Relaxed structures: Mg2CuGaSe4

In Mg2CuGaSe4, every Ga atom was replaced by Al or In. Each began in the structure of Mg2CuGaSe4, and the atoms and the lattice relaxed within its symmetry.

Mg2CuGaSe4 (I-42m), relaxed in PBEsol:
{"group": "I-42m", "cell": {"a": 5.739, "c": 11.527}, "sites": [["Cu", "2a", 0, 0, 0], ["Ga", "2b", 0, 0, 0.5], ["Mg", "4d", 0, 0.5, 0.25], ["Se", "8i", 0.2492, 0.2492, 0.1152]]}

Mg2CuInSe4 (I-42m), relaxed in PBEsol:
{"group": "I-42m", "cell": {"a": 5.859, "c": 11.698}, "sites": [["Cu", "2a", 0, 0, 0], ["In", "2b", 0, 0, 0.5], ["Mg", "4d", 0, 0.5, 0.25], ["Se", "8i", 0.2355, 0.2355, 0.1209]]}

Mg2CuInSe4 (I-42m), held on the lattice of Mg2CuGaSe4, relaxed in r2SCAN:
{"group": "I-42m", "cell": {"a": 5.779, "c": 11.508}, "sites": [["Cu", "2a", 0, 0, 0], ["In", "2b", 0, 0, 0.5], ["Mg", "4d", 0, 0.5, 0.25], ["Se", "8i", 0.2365, 0.2365, 0.1225]]}

Mg2CuInSe4 (I-42m), held on the lattice of Mg2CuGaSe4, relaxed in PBEsol:
{"group": "I-42m", "cell": {"a": 5.739, "c": 11.527}, "sites": [["Cu", "2a", 0, 0, 0], ["In", "2b", 0, 0, 0.5], ["Mg", "4d", 0, 0.5, 0.25], ["Se", "8i", 0.2345, 0.2345, 0.1215]]}
